Relaxed structures from a DFT study of Co on Ge's site at the 30° Shockley partial in Ge (Fd-3m)

They can include metastable forms and reference structures, such as a clean host or a free molecule. Learned potentials proposed many of the starting structures, and made any amorphous part.

The defect in the dipole's cell (CoGe575, charge -1, net moment 2 μB), relaxed in r2SCAN:
576
Lattice="21.4749 -19.7064 0.976 20.3655 19.7064 -0.8394 0 0 16.0607" pbc="T T T"
Ge 12.513 9.426 -0.33
Ge 28.772 10.247 -0.287
Ge 17.225 6.144 -0.16
Ge 26.494 6.957 -0.196
Ge 26.472 9.407 -0.202
Ge 14.854 10.237 -0.211
Ge 14.879 12.707 -0.188
Ge 21.943 2.859 -0.051
Ge 17.28 3.685 -0.091
Ge 24.247 3.681 -0.083
Ge 24.188 6.135 -0.138
Ge 19.547 6.957 -0.133
Ge 19.526 9.416 -0.148
Ge 21.846 10.233 -0.147
Ge 21.853 12.692 -0.116
Ge 17.219 13.518 -0.123
Ge 24.169 13.512 -0.145
Ge 24.206 15.97 -0.077
Ge 17.279 15.98 -0.047
Ge 19.619 16.808 -0.023
Ge 19.749 -0.418 0.09
Ge 15.199 0.404 0.076
Ge 22.048 0.403 0.066
Ge 19.891 -2.873 0.196
Ge 12.935 -0.431 0.155
Ge 12.97 -2.903 0.287
Ge 26.888 -2.861 0.275
Ge 29.334 -6.942 0.438
Ge 10.748 -6.306 0.457
Ge 10.742 -3.899 0.458
Ge 31.677 -3.621 0.494
Ge 8.411 -7.027 0.58
Ge 31.673 -6.104 0.556
Ge 6.142 -2.896 0.7
Ge 34.038 -2.847 0.89
Ge 6.203 -0.41 0.877
Ge 3.947 0.429 0.973
Ge 41.286 -0.425 1.104
Ge 38.997 0.414 1.159
Ge 4.231 2.888 1.201
Ge 34.24 -0.391 1.329
Ge 6.601 3.69 1.282
Ge 6.647 6.158 1.371
Ge 34.55 3.756 1.479
Ge 34.577 6.195 1.528
Ge 8.996 6.943 1.585
Ge 32.244 2.981 1.691
Ge 29.955 6.992 1.654
Ge 29.942 9.434 1.685
Ge 11.35 10.264 1.655
Ge 9.6 -0.654 1.794
Ge 11.435 2.81 1.757
Ge 13.755 3.671 1.836
Ge 27.716 3.667 1.825
Ge 13.712 6.137 1.752
Ge 27.667 6.129 1.79
Ge 16.041 6.958 1.832
Ge 16.029 9.422 1.811
Ge 25.314 10.225 1.815
Ge 25.314 12.675 1.842
Ge 18.458 2.861 1.942
Ge 25.414 2.862 1.928
Ge 20.77 3.679 1.944
Ge 20.713 6.135 1.885
Ge 23.026 6.953 1.87
Ge 23.002 9.408 1.857
Ge 18.359 10.237 1.856
Ge 18.375 12.699 1.887
Ge 20.702 13.518 1.902
Ge 30.045 -0.401 1.975
Ge 25.53 0.408 2.042
Ge 20.753 15.977 1.976
Ge 23.076 16.807 1.955
Ge 16.287 -0.421 2.137
Ge 23.239 -0.419 2.074
Ge 11.749 0.382 2.136
Ge 18.587 0.406 2.095
Ge 18.757 -16.82 2.183
Ge 21.08 -15.988 2.166
Ge 21.135 -13.529 2.244
Ge 21.07 -3.692 2.214
Ge 16.422 -2.878 2.228
Ge 23.382 -2.873 2.22
Ge 16.518 -12.694 2.299
Ge 23.462 -12.708 2.263
Ge 16.522 -10.244 2.328
Ge 23.48 -10.246 2.297
Ge 18.834 -9.423 2.291
Ge 25.81 -9.43 2.348
Ge 18.813 -6.968 2.28
Ge 25.801 -6.966 2.329
Ge 14.172 -6.171 2.345
Ge 21.126 -6.148 2.271
Ge 14.129 -3.715 2.292
Ge 28.089 -3.675 2.327
Ge 32.205 0.624 2.335
Ge 11.893 -9.47 2.449
Ge 28.129 -6.14 2.416
Ge 9.583 -3.012 2.433
Ge 30.414 -2.815 2.415
Ge 30.493 -10.276 2.518
Ge 11.881 -7.03 2.476
Ge 32.848 -6.96 2.592
Ge 7.256 -6.219 2.608
Ge 7.277 -3.78 2.654
Ge 35.195 -6.167 2.789
Ge 7.578 0.375 2.801
Ge 35.244 -3.699 2.872
Ge 37.61 -2.898 2.949
Ge 2.83 -0.425 2.973
Ge 0.545 0.416 3.031
Ge 37.884 -0.438 3.162
Ge 35.623 0.396 3.249
Ge 7.8 2.825 3.272
Ge 35.691 2.881 3.433
Ge 10.175 6.082 3.63
Ge 33.424 7.004 3.556
Ge 10.172 3.585 3.689
Ge 31.093 3.872 3.669
Ge 31.087 6.28 3.678
Ge 12.512 6.937 3.734
Ge 12.516 9.421 3.692
Ge 28.789 10.23 3.723
Ge 28.862 2.877 3.846
Ge 26.507 6.956 3.808
Ge 26.479 9.409 3.807
Ge 14.854 10.239 3.807
Ge 14.875 12.711 3.835
Ge 14.949 2.854 3.889
Ge 17.272 3.678 3.928
Ge 24.251 3.683 3.932
Ge 17.218 6.138 3.858
Ge 24.198 6.137 3.875
Ge 19.541 6.955 3.883
Ge 19.524 9.415 3.866
Ge 21.845 10.234 3.868
Ge 21.859 12.694 3.897
Ge 17.215 13.518 3.9
Ge 24.178 13.515 3.867
Ge 24.226 15.974 3.932
Ge 28.904 0.405 3.987
Ge 21.949 2.86 3.963
Ge 17.27 15.979 3.981
Ge 19.607 16.807 4
Ge 19.788 -0.416 4.097
Ge 26.635 -0.414 4.093
Ge 15.076 0.401 4.126
Ge 22.082 0.405 4.076
Ge 22.216 -16.817 4.166
Ge 17.628 -15.984 4.216
Ge 24.557 -15.986 4.193
Ge 17.595 -3.698 4.236
Ge 19.897 -2.871 4.21
Ge 12.768 -0.457 4.234
Ge 17.667 -13.527 4.286
Ge 24.618 -13.525 4.275
Ge 19.982 -12.704 4.262
Ge 26.958 -12.712 4.344
Ge 19.992 -10.245 4.295
Ge 15.365 -9.427 4.346
Ge 22.312 -9.426 4.302
Ge 15.345 -6.976 4.34
Ge 22.294 -6.968 4.289
Ge 17.65 -6.152 4.289
Ge 24.616 -6.152 4.32
Ge 24.563 -3.694 4.254
Ge 12.973 -2.905 4.31
Ge 26.878 -2.863 4.296
Ge 13.066 -10.271 4.425
Ge 26.986 -10.242 4.371
Ge 29.335 -6.944 4.45
Ge 29.326 -9.428 4.497
Ge 10.7 -6.178 4.481
Ge 10.684 -3.714 4.49
Ge 31.682 -3.598 4.49
Ge 8.407 -7.027 4.595
Ge 31.675 -6.092 4.552
Ge 6.186 -2.926 4.707
Ge 6.4 -0.458 4.823
Ge 34.076 -2.859 4.877
Ge 4.098 0.408 4.938
Ge 32.299 0.629 4.905
Ge 34.443 -0.422 5.236
Ge 41.228 -0.426 5.163
Ge 38.943 0.414 5.231
Ge 4.253 2.878 5.205
Ge 6.615 3.681 5.278
Ge 6.657 6.152 5.376
Ge 34.58 3.771 5.463
Ge 34.588 6.208 5.538
Ge 32.284 2.983 5.58
Ge 9.002 6.943 5.596
Ge 29.95 7.014 5.724
Ge 29.941 9.45 5.729
Ge 11.346 10.277 5.667
Ge 11.403 2.793 5.787
Ge 13.701 6.125 5.775
Ge 27.658 6.153 5.817
Ge 16.034 6.95 5.849
Ge 16.027 9.416 5.825
Ge 25.313 10.223 5.826
Ge 30.259 -0.366 5.923
Ge 25.411 2.866 5.949
Ge 13.737 3.653 5.858
Ge 27.704 3.7 5.852
Ge 20.716 6.136 5.897
Ge 23.028 6.954 5.882
Ge 23.001 9.408 5.87
Ge 18.359 10.231 5.872
Ge 18.38 12.693 5.901
Ge 25.308 12.672 5.861
Ge 20.707 13.516 5.914
Ge 18.463 2.862 5.955
Ge 20.774 3.68 5.958
Ge 20.763 15.976 5.985
Ge 23.088 16.808 5.962
Ge 16.326 -0.422 6.106
Ge 23.223 -0.418 6.116
Ge 18.616 0.408 6.084
Ge 25.511 0.411 6.095
Ge 18.751 -16.818 6.208
Ge 21.076 -15.984 6.19
Ge 21.069 -3.69 6.233
Ge 16.429 -2.878 6.236
Ge 23.38 -2.872 6.241
Ge 21.132 -13.525 6.263
Ge 16.528 -12.687 6.309
Ge 23.459 -12.7 6.282
Ge 16.526 -10.237 6.343
Ge 23.482 -10.238 6.314
Ge 18.837 -9.419 6.308
Ge 18.813 -6.965 6.301
Ge 25.809 -6.954 6.345
Ge 21.125 -6.147 6.291
Ge 14.137 -3.716 6.314
Ge 28.104 -3.654 6.344
Ge 11.574 0.356 6.259
Ge 11.896 -9.468 6.437
Ge 25.813 -9.421 6.366
Ge 11.887 -7.031 6.44
Ge 14.179 -6.17 6.353
Ge 28.141 -6.127 6.426
Ge 30.44 -2.797 6.417
Ge 30.494 -10.276 6.534
Ge 32.835 -6.942 6.607
Ge 7.249 -6.227 6.629
Ge 9.55 -3.001 6.582
Ge 7.255 -3.789 6.702
Ge 35.184 -6.158 6.811
Ge 35.224 -3.689 6.905
Ge 2.899 -0.423 6.932
Ge 7.392 0.414 6.926
Ge 37.586 -2.888 6.972
Ge 0.613 0.418 7.002
Ge 37.75 -0.417 7.224
Ge 9.528 -0.648 7.258
Ge 35.452 0.447 7.329
Ge 7.764 2.848 7.306
Ge 35.654 2.914 7.459
Ge 10.166 6.089 7.65
Ge 33.43 7.009 7.57
Ge 10.153 3.593 7.711
Ge 31.153 3.703 7.669
Ge 31.135 6.163 7.682
Ge 12.511 9.431 7.705
Ge 28.773 10.249 7.744
Ge 12.504 6.945 7.75
Ge 26.492 6.968 7.827
Ge 26.47 9.415 7.823
Ge 14.854 10.237 7.82
Ge 14.879 12.707 7.844
Ge 14.965 2.853 7.901
Ge 28.865 2.893 7.856
Ge 17.28 3.686 7.941
Ge 24.245 3.684 7.949
Ge 17.225 6.144 7.872
Ge 24.189 6.139 7.892
Ge 19.547 6.958 7.898
Ge 19.527 9.416 7.883
Ge 21.847 10.234 7.884
Ge 21.854 12.692 7.915
Ge 17.22 13.518 7.907
Ge 24.17 13.511 7.885
Ge 29.072 0.446 7.95
Ge 21.944 2.859 7.979
Ge 17.28 15.979 7.986
Ge 24.207 15.969 7.954
Ge 19.621 16.808 8.007
Ge 19.756 -0.416 8.128
Ge 26.766 -0.402 8.071
Ge 15.198 0.403 8.108
Ge 22.059 0.404 8.11
Ge 22.233 -16.816 8.175
Ge 17.612 -15.984 8.237
Ge 24.572 -15.987 8.198
Ge 19.896 -2.871 8.23
Ge 12.934 -0.431 8.187
Ge 17.661 -13.525 8.304
Ge 24.626 -13.525 8.283
Ge 19.979 -12.703 8.28
Ge 19.996 -10.243 8.311
Ge 22.316 -9.421 8.319
Ge 22.304 -6.961 8.305
Ge 17.643 -6.149 8.307
Ge 24.626 -6.142 8.336
Ge 17.591 -3.692 8.254
Ge 24.576 -3.681 8.269
Ge 12.971 -2.903 8.318
Ge 26.899 -2.854 8.316
Ge 26.966 -12.717 8.354
Ge 13.051 -10.25 8.442
Ge 26.989 -10.244 8.385
Ge 15.361 -9.43 8.363
Ge 15.336 -6.979 8.359
Ge 29.326 -9.423 8.511
Ge 29.331 -6.937 8.47
Ge 10.748 -6.305 8.487
Ge 10.742 -3.898 8.489
Ge 31.663 -3.575 8.526
Ge 8.411 -7.026 8.611
Ge 31.665 -6.075 8.574
Ge 6.143 -2.896 8.731
Ge 34.043 -2.833 8.908
Ge 6.202 -0.41 8.908
Ge 3.946 0.429 9.005
Ge 41.294 -0.425 9.135
Ge 39.01 0.416 9.192
Ge 4.232 2.889 9.233
Ge 34.276 -0.382 9.339
Ge 6.601 3.691 9.314
Ge 6.648 6.16 9.402
Ge 34.56 3.769 9.51
Ge 34.585 6.206 9.559
Ge 8.997 6.948 9.616
Ge 32.255 3.006 9.723
Ge 29.96 7.004 9.695
Ge 29.945 9.443 9.72
Ge 11.344 10.287 9.684
Ge 9.599 -0.655 9.825
Ge 11.434 2.811 9.787
Ge 13.712 6.138 9.783
Ge 27.663 6.166 9.82
Ge 16.029 9.424 9.842
Ge 25.315 10.224 9.846
Ge 13.754 3.672 9.867
Ge 27.705 3.72 9.863
Ge 20.714 6.135 9.915
Ge 16.041 6.96 9.863
Ge 23.027 6.954 9.902
Ge 23.003 9.408 9.888
Ge 18.359 10.238 9.887
Ge 18.374 12.7 9.919
Ge 25.314 12.674 9.873
Ge 20.701 13.518 9.933
Ge 18.46 2.861 9.972
Ge 25.422 2.869 9.955
Ge 20.773 3.679 9.976
Ge 20.753 15.977 10.007
Ge 23.076 16.806 9.986
Ge 23.283 -0.41 10.11
Ge 30.077 -0.351 10.065
Ge 18.588 0.407 10.127
Ge 25.594 0.416 10.084
Ge 18.762 -16.817 10.215
Ge 21.084 -15.986 10.198
Ge 21.082 -3.684 10.248
Ge 16.288 -0.421 10.168
Ge 11.747 0.383 10.166
Ge 21.137 -13.526 10.275
Ge 16.526 -12.687 10.329
Ge 23.464 -12.704 10.295
Ge 23.484 -10.241 10.329
Ge 18.839 -9.417 10.322
Ge 18.819 -6.962 10.312
Ge 21.133 -6.141 10.304
Ge 14.13 -3.713 10.323
Ge 16.423 -2.877 10.259
Ge 23.398 -2.864 10.26
Ge 32.258 0.645 10.316
Ge 16.528 -10.237 10.359
Ge 25.813 -9.422 10.38
Ge 25.808 -6.956 10.363
Ge 14.174 -6.168 10.376
Ge 28.135 -6.126 10.45
Ge 28.101 -3.657 10.373
Ge 11.897 -9.464 10.482
Ge 11.883 -7.025 10.507
Ge 9.583 -3.012 10.463
Ge 30.416 -2.779 10.464
Ge 30.493 -10.269 10.551
Ge 32.836 -6.926 10.625
Ge 7.256 -6.22 10.639
Ge 7.278 -3.781 10.684
Ge 35.191 -6.159 10.816
Ge 7.577 0.376 10.832
Ge 35.234 -3.694 10.904
Ge 37.605 -2.896 10.977
Ge 2.829 -0.426 11.006
Ge 0.544 0.416 11.066
Ge 37.891 -0.438 11.192
Ge 35.632 0.395 11.278
Ge 7.8 2.825 11.303
Ge 35.691 2.877 11.462
Ge 33.43 7.008 11.588
Ge 10.172 3.586 11.719
Ge 31.1 3.874 11.712
Ge 10.175 6.084 11.659
Ge 31.099 6.279 11.714
Ge 12.514 9.429 11.717
Ge 12.511 6.943 11.761
Ge 26.507 6.961 11.849
Ge 26.479 9.412 11.843
Ge 14.852 10.245 11.837
Ge 28.789 10.231 11.759
Ge 14.95 2.854 11.918
Ge 28.856 2.919 11.858
Ge 17.218 6.139 11.888
Ge 24.2 6.136 11.906
Ge 19.542 6.955 11.914
Ge 19.525 9.415 11.897
Ge 21.846 10.234 11.899
Ge 14.87 12.717 11.865
Ge 21.86 12.693 11.928
Ge 17.212 13.519 11.93
Ge 24.179 13.513 11.898
Ge 21.954 2.861 11.993
Ge 17.273 3.678 11.957
Ge 24.258 3.681 11.965
Ge 17.265 15.981 12.011
Ge 24.226 15.973 11.963
Ge 19.603 16.808 12.03
Ge 19.798 -0.414 12.123
Ge 26.745 -0.37 12.146
Ge 22.097 0.406 12.102
Ge 29.042 0.488 12.142
Ge 22.218 -16.816 12.198
Ge 17.627 -15.984 12.247
Ge 24.558 -15.985 12.225
Ge 19.901 -2.869 12.24
Ge 15.074 0.401 12.155
Ge 17.668 -13.526 12.317
Ge 24.62 -13.522 12.306
Ge 19.984 -12.701 12.293
Ge 19.997 -10.241 12.326
Ge 22.318 -9.418 12.333
Ge 22.305 -6.957 12.321
Ge 17.653 -6.15 12.319
Ge 17.598 -3.696 12.266
Ge 24.594 -3.671 12.292
Ge 12.972 -2.905 12.34
Ge 12.767 -0.457 12.264
Ge 26.96 -12.708 12.375
Ge 26.989 -10.236 12.402
Ge 15.368 -9.424 12.377
Ge 15.348 -6.974 12.371
Ge 24.629 -6.134 12.355
Ge 26.916 -2.827 12.351
Ge 13.07 -10.268 12.457
Ge 29.327 -9.417 12.529
Ge 29.34 -6.929 12.487
Ge 10.7 -6.177 12.512
Ge 10.684 -3.713 12.521
Ge 8.407 -7.027 12.628
Ge 31.667 -6.05 12.594
Ge 31.656 -3.537 12.579
Ge 6.185 -2.926 12.737
Ge 34.072 -2.846 12.906
Ge 6.399 -0.458 12.854
Ge 32.197 0.511 12.855
Ge 4.097 0.408 12.97
Ge 34.406 -0.405 13.244
Ge 41.221 -0.425 13.198
Ge 4.254 2.878 13.236
Ge 38.933 0.413 13.268
Ge 6.615 3.681 13.308
Ge 6.657 6.153 13.406
Ge 34.549 3.736 13.488
Ge 32.261 2.885 13.599
Ge 34.575 6.181 13.568
Ge 9.002 6.944 13.625
Ge 11.346 10.279 13.694
Ge 11.403 2.793 13.816
Ge 13.701 6.126 13.802
Ge 29.953 7.005 13.759
Ge 29.943 9.443 13.762
Ge 13.737 3.653 13.886
Ge 27.714 3.693 13.893
Ge 20.716 6.136 13.927
Ge 27.661 6.146 13.855
Ge 16.034 6.951 13.878
Ge 23.029 6.952 13.912
Ge 16.026 9.417 13.854
Ge 23.002 9.406 13.901
Ge 18.358 10.232 13.901
Ge 25.313 10.221 13.861
Ge 18.379 12.693 13.93
Ge 25.308 12.671 13.894
Ge 20.706 13.516 13.944
Co 30.287 -0.354 13.955
Ge 18.464 2.862 13.984
Ge 25.419 2.862 13.981
Ge 20.776 3.679 13.987
Ge 20.761 15.976 14.014
Ge 23.087 16.808 13.992
Ge 16.326 -0.422 14.133
Ge 23.234 -0.416 14.141
Ge 18.616 0.408 14.107
Ge 25.529 0.404 14.122
Ge 18.748 -16.819 14.239
Ge 21.075 -15.984 14.221
Ge 21.134 -13.523 14.294
Ge 16.517 -12.701 14.339
Ge 23.461 -12.695 14.313
Ge 23.488 -10.231 14.344
Ge 18.833 -9.425 14.339
Ge 18.811 -6.969 14.33
Ge 21.125 -6.148 14.32
Ge 14.136 -3.717 14.344
Ge 21.071 -3.691 14.262
Ge 16.428 -2.879 14.265
Ge 23.382 -2.87 14.27
Ge 11.574 0.356 14.289
Ge 16.52 -10.248 14.373
Ge 25.821 -9.408 14.397
Ge 25.826 -6.936 14.377
Ge 14.178 -6.171 14.384
Ge 28.178 -3.601 14.388
Ge 11.895 -9.47 14.468
Ge 11.887 -7.033 14.471
Ge 28.16 -6.089 14.462
Ge 30.495 -10.275 14.563
Ge 32.833 -6.939 14.634
Ge 9.55 -3.001 14.612
Ge 30.505 -2.632 14.551
Ge 7.248 -6.226 14.66
Ge 7.255 -3.789 14.733
Ge 35.18 -6.153 14.843
Ge 35.218 -3.682 14.933
Ge 37.58 -2.888 15.003
Ge 2.897 -0.424 14.963
Ge 0.61 0.417 15.034
Ge 7.393 0.413 14.956
Ge 9.529 -0.648 15.288
Ge 37.72 -0.417 15.256
Ge 7.764 2.847 15.336
Ge 35.409 0.44 15.356
Ge 35.641 2.904 15.486
Ge 33.42 6.99 15.598
Ge 10.154 3.592 15.741
Ge 31.136 3.649 15.683
Ge 10.167 6.087 15.679
Ge 31.13 6.123 15.71
Ge 12.506 6.941 15.778
Ge 29.062 0.306 15.852
Ge 28.862 2.792 15.874
Ge 14.965 2.853 15.93
Ge 26.738 -0.408 16.131
Ge 22.232 -16.817 16.205
Ge 24.57 -15.988 16.228
Ge 17.602 -15.99 16.266
Ge 17.655 -13.531 16.335
Ge 24.625 -13.525 16.313
Ge 19.974 -12.707 16.309
Ge 19.992 -10.248 16.341
Ge 22.312 -9.426 16.348
Ge 22.299 -6.968 16.334
Ge 17.639 -6.153 16.336
Ge 17.588 -3.696 16.283
Ge 24.571 -3.691 16.296
Ge 26.965 -12.719 16.383
Ge 26.989 -10.246 16.414
Ge 15.356 -9.439 16.392
Ge 15.333 -6.985 16.388
Ge 24.621 -6.149 16.365
Ge 13.046 -10.264 16.471
Ge 29.325 -9.427 16.541
